Relaxed structures: In0.75Ga0.25As0.625P0.375/In0.9375Al0.0625As0.0625P0.9375 on InP(001)

Each layer is strained to the substrate's lattice, and an alloy is one quasirandom cell.

Bulk In0.9375Al0.0625As0.0625P0.9375, strained in its (001) plane (In0.9375Al0.0625As0.0625P0.9375), relaxed in r2SCAN+rVV10:
{"group": "Pm", "cell": {"a": 8.323, "b": 8.323, "c": 11.704, "beta": 90.0}, "sites": [["Al", "1b", 0.2501, 0.5, 0.8122], ["As", "1b", 0.9998, 0.5, 0.1876], ["In", "1a", 0.2503, 0, 0.3118], ["In", "1a", 0.2506, 0, 0.8118], ["In", "1a", 0.7493, 0, 0.8116], ["In", "1a", 0.7497, 0, 0.3124], ["In", "1b", 0.2549, 0.5, 0.3156], ["In", "1b", 0.7449, 0.5, 0.3163], ["In", "1b", 0.7501, 0.5, 0.8122], ["In", "2c", 0.0021, 0.2526, 0.5652], ["In", "2c", 0.0026, 0.2473, 0.0568], ["In", "2c", 0.4974, 0.2519, 0.0599], ["In", "2c", 0.4978, 0.2519, 0.566], ["P", "1a", 0, 0, 0.6876], ["P", "1a", 0.0012, 0, 0.1851], ["P", "1a", 0.4989, 0, 0.1849], ["P", "1a", 0.4999, 0, 0.6877], ["P", "1b", 0.0125, 0.5, 0.6954], ["P", "1b", 0.4877, 0.5, 0.6954], ["P", "1b", 0.5, 0.5, 0.1872], ["P", "2c", 0.2507, 0.2489, 0.4385], ["P", "2c", 0.2511, 0.2618, 0.9285], ["P", "2c", 0.749, 0.2493, 0.9363], ["P", "2c", 0.7492, 0.25, 0.4411]]}

A superlattice of the two layers (1 Al, 19 As, 5 Ga, 42 In and 29 P atoms), relaxed in r2SCAN:
96
Lattice="8.3226 0 0 0 8.3226 0 0 0 35.301" pbc="T T T"
In 4.187 0.012 0.685
In 4.201 4.152 0.726
In 8.291 0.001 0.761
In 8.278 4.164 0.8
As 2.112 8.292 2.235
As 6.201 0.091 2.332
As 2.111 4.196 2.265
As 6.203 4.077 2.386
In 2.133 2.07 3.753
Ga 6.186 2.065 3.786
In 6.165 6.265 3.822
In 2.18 6.258 3.86
As 8.232 2.056 5.121
As 4.247 2.065 5.315
As 8.315 6.267 5.263
P 4.197 6.265 5.432
In 8.286 4.117 6.691
Ga 4.203 4.187 6.652
Ga 4.195 8.307 6.734
In 8.291 0.047 6.77
As 2.195 4.166 8.045
P 2.198 8.319 8.043
P 6.124 0.083 8.15
As 6.128 4.076 8.161
In 2.17 2.036 9.532
Ga 6.136 2.024 9.526
In 2.128 6.287 9.58
In 6.202 6.287 9.581
As 8.216 2.058 10.867
P 4.264 2.055 10.971
P 8.316 6.261 10.99
P 4.175 6.257 11.088
In 8.286 4.165 12.432
In 4.207 0.034 12.505
In 4.202 4.119 12.455
In 8.28 8.317 12.482
As 2.079 0.005 13.988
As 2.079 4.152 13.953
As 6.248 0.079 14.119
As 6.248 4.072 14.066
In 2.071 2.088 15.53
Ga 6.248 2.095 15.514
In 2.131 6.231 15.531
In 6.204 6.217 15.559
As 4.269 2.095 16.961
As 8.213 2.097 16.979
As 0.009 6.224 17.044
P 4.164 6.223 17.048
In 8.254 0.011 18.543
In 4.228 8.3 18.498
In 8.299 4.147 18.598
In 4.186 4.179 18.551
As 2.092 0.011 19.992
P 2.093 4.151 20.006
P 6.229 4.18 20.067
P 6.228 8.302 20.061
In 2.092 2.118 21.514
In 6.231 2.079 21.496
In 2.082 6.206 21.502
In 6.24 6.241 21.56
P 8.321 2.086 22.946
P 4.164 2.085 22.966
P 0.026 6.238 22.997
P 4.134 6.238 23.001
In 0.029 0.023 24.431
In 4.132 0.019 24.437
In 0.023 4.139 24.439
In 4.137 4.143 24.445
P 6.242 0.001 25.848
P 6.242 4.161 25.849
P 2.08 0.108 25.95
P 2.08 4.057 25.95
Al 2.082 2.082 27.3
In 6.24 2.086 27.295
In 2.083 6.244 27.298
In 6.239 6.238 27.291
P 0.103 2.089 28.641
P 4.057 2.089 28.65
P 4.164 6.237 28.745
P 8.319 6.236 28.734
In 4.171 0.027 30.148
In 8.311 0.025 30.132
In 0.025 4.14 30.162
In 4.135 4.138 30.178
P 6.249 0.025 31.608
P 6.249 4.139 31.598
P 2.072 4.167 31.666
As 2.071 8.317 31.683
In 6.251 6.238 33.044
In 6.259 2.088 33.095
In 2.061 2.128 33.162
In 2.067 6.195 33.191
P 4.179 2.097 34.548
P 8.302 2.097 34.614
P 4.209 6.228 34.561
P 8.27 6.229 34.605
